Relaxed structures: Fdd2 Au2O3(010) on Pm-3m SrTiO3(110)

2 cells of Au2O3(010) on 2 of SrTiO3(110), with [001] along [001]; the film is strained by +4.7% and +1.4% in the plane and −1.7% along its normal. The learned potential PET-MAD placed the film on the substrate, for up to three pairs of terminations. DFT then relaxed up to 6 Å on each side of the interface, with the rest of the substrate held and the rest of the film rigid, and the same atoms of each slab alone.

The interface (28 Au, 84 O, 14 Sr and 14 Ti atoms), relaxed in r2SCAN+rVV10:
140
Lattice="3.902 0 0 0 11.0365 0 0 0 53.76" pbc="T T F"
O 1.954 4.438 6.515
O 1.954 9.956 6.515
O 0.002 2.602 7.42
O 0.002 8.12 7.42
Ti 1.952 3.034 7.543
Ti 1.952 8.552 7.543
Sr 0.001 0.075 7.597
Sr 0.001 5.593 7.597
O 1.952 1.203 8.833
O 1.952 6.721 8.833
O 1.95 3.964 9.093
O 1.95 9.482 9.093
Ti 1.953 0.065 10.321
O 0 5.502 10.328
Ti 1.953 5.583 10.321
O 0 11.02 10.328
Sr 0.001 2.793 10.367
Sr 0.001 8.312 10.367
O 1.951 1.38 11.713
O 1.951 4.139 11.713
O 1.951 6.898 11.713
O 1.951 9.657 11.713
Sr 0 0 13.093
O 0 2.759 13.093
Ti 1.951 2.759 13.093
Sr 0 5.518 13.093
O 0 8.277 13.093
Ti 1.951 8.277 13.093
O 1.951 1.38 14.473
O 1.951 4.139 14.473
O 1.951 6.898 14.473
O 1.951 9.657 14.473
O 0 0 15.852
Ti 1.951 0 15.852
Sr 0 2.759 15.852
O 0 5.518 15.852
Ti 1.951 5.518 15.852
Sr 0 8.277 15.852
O 1.951 1.38 17.232
O 1.951 4.139 17.232
O 1.951 6.898 17.232
O 1.951 9.657 17.232
Sr 0 0 18.611
O 0 2.759 18.611
Ti 1.951 2.759 18.611
Sr 0 5.518 18.611
O 0 8.277 18.611
Ti 1.951 8.277 18.611
O 1.937 4.18 19.939
O 1.966 9.717 19.871
O 1.96 1.449 20.088
O 1.938 6.936 20.098
Sr 3.893 8.313 21.204
O 0.026 0.003 21.296
Sr 3.889 2.762 21.313
Ti 1.899 0.036 21.403
Ti 1.998 5.504 21.418
O 3.874 5.484 21.366
O 1.935 9.354 22.381
O 1.934 3.841 22.578
O 2.016 1.019 23.018
O 1.91 6.519 23.051
O 3.808 8.153 23.846
Ti 1.968 8.32 23.802
Ti 1.902 2.739 24.014
O 0.073 2.557 24.051
Sr 0.152 5.566 24.529
Sr 3.704 0.082 24.774
O 1.679 9.665 25.091
O 2.227 4.137 25.269
O 2.084 1.63 26.121
O 0.349 7.298 26.371
Au 3.188 3.214 26.783
Au 1.699 8.731 26.845
O 0.521 4.722 27.125
O 2.865 10.287 27.319
Au 1.584 0.679 27.832
Au 3.525 6.25 27.926
O 0.185 2.226 28.308
O 2.125 7.739 28.5
O 3.074 4.979 29.459
O 1.213 10.54 29.451
Au 0.62 3.498 29.875
Au 2.6 9.02 29.946
O 1.824 2.051 30.441
O 3.781 7.554 30.518
Au 0.648 0.595 31.045
Au 2.585 6.091 31.065
O 1.189 4.595 31.5
O 3.14 10.114 31.5
O 0.206 1.84 32.604
O 2.157 7.358 32.604
Au 1.623 3.352 33.048
Au 3.574 8.87 33.048
O 2.813 4.81 33.635
O 0.863 10.329 33.635
Au 3.57 0.757 34.21
Au 1.619 6.276 34.21
O 2.16 2.276 34.659
O 0.209 7.794 34.659
O 1.192 5.038 35.764
O 3.143 10.557 35.764
Au 2.597 3.52 36.209
Au 0.646 9.038 36.209
O 3.798 2.064 36.798
O 1.847 7.582 36.798
Au 2.598 0.599 37.372
Au 0.647 6.118 37.372
O 3.14 4.595 37.819
O 1.189 10.114 37.819
O 2.157 1.84 38.923
O 0.206 7.358 38.923
Au 3.574 3.352 39.367
Au 1.623 8.87 39.367
O 0.863 4.81 39.954
O 2.813 10.329 39.954
Au 1.619 0.757 40.529
Au 3.57 6.276 40.529
O 0.209 2.276 40.978
O 2.16 7.794 40.978
O 3.143 5.038 42.083
O 1.192 10.557 42.083
Au 0.641 3.531 42.536
Au 2.592 9.05 42.536
O 1.825 2.062 43.111
O 3.776 7.58 43.111
Au 0.616 0.601 43.672
Au 2.567 6.119 43.672
O 1.156 4.631 44.145
O 3.107 10.149 44.145
O 0.099 1.873 45.154
O 2.05 7.392 45.154
Au 1.472 3.352 45.751
Au 3.423 8.87 45.751
O 2.553 4.832 46.493
O 0.602 10.35 46.493
Au 3.22 0.796 46.699
Au 1.269 6.314 46.699
O 1.892 2.129 47.219
O 3.843 7.648 47.219

The strained slab of Fdd2 Au2O3(010) alone (28 Au and 42 O atoms), relaxed in r2SCAN+rVV10:
70
Lattice="3.902 0 0 0 11.0365 0 0 0 34.56" pbc="T T F"
O 1.891 1.976 6.862
O 3.843 7.494 6.862
Au 3.203 3.328 7.383
Au 1.252 8.846 7.383
O 0.575 4.818 7.617
O 2.526 10.336 7.616
Au 1.443 0.783 8.328
Au 3.395 6.301 8.328
O 0.078 2.239 8.932
O 2.029 7.757 8.932
O 3.087 5.021 9.933
O 1.137 10.54 9.934
Au 0.582 3.529 10.405
Au 2.533 9.047 10.405
O 1.784 2.073 10.971
O 3.735 7.591 10.972
Au 0.612 0.599 11.537
Au 2.563 6.117 11.537
O 1.166 4.608 11.988
O 3.117 10.126 11.988
O 0.183 1.852 13.092
O 2.134 7.371 13.092
Au 1.599 3.364 13.536
Au 3.55 8.882 13.536
O 2.79 4.822 14.123
O 0.839 10.341 14.123
Au 3.547 0.77 14.698
Au 1.596 6.288 14.698
O 2.137 2.288 15.146
O 0.186 7.806 15.146
O 1.169 5.051 16.252
O 3.12 10.569 16.252
Au 2.574 3.532 16.697
Au 0.623 9.05 16.697
O 3.775 2.076 17.285
O 1.824 7.595 17.285
Au 2.575 0.612 17.86
Au 0.624 6.13 17.86
O 3.117 4.608 18.306
O 1.166 10.126 18.306
O 2.134 1.852 19.41
O 0.183 7.371 19.41
Au 3.55 3.364 19.855
Au 1.599 8.882 19.855
O 0.839 4.822 20.442
O 2.79 10.341 20.442
Au 1.596 0.77 21.017
Au 3.547 6.288 21.017
O 0.186 2.288 21.465
O 2.137 7.806 21.465
O 3.12 5.051 22.57
O 1.169 10.569 22.57
Au 0.618 3.543 23.024
Au 2.569 9.062 23.024
O 1.802 2.074 23.599
O 3.753 7.592 23.599
Au 0.593 0.613 24.16
Au 2.544 6.132 24.16
O 1.133 4.643 24.632
O 3.084 10.161 24.632
O 0.076 1.886 25.642
O 2.027 7.404 25.642
Au 1.448 3.364 26.239
Au 3.4 8.883 26.239
O 2.53 4.844 26.98
O 0.579 10.363 26.98
Au 3.197 0.808 27.187
Au 1.246 6.327 27.187
O 1.869 2.142 27.707
O 3.82 7.66 27.707
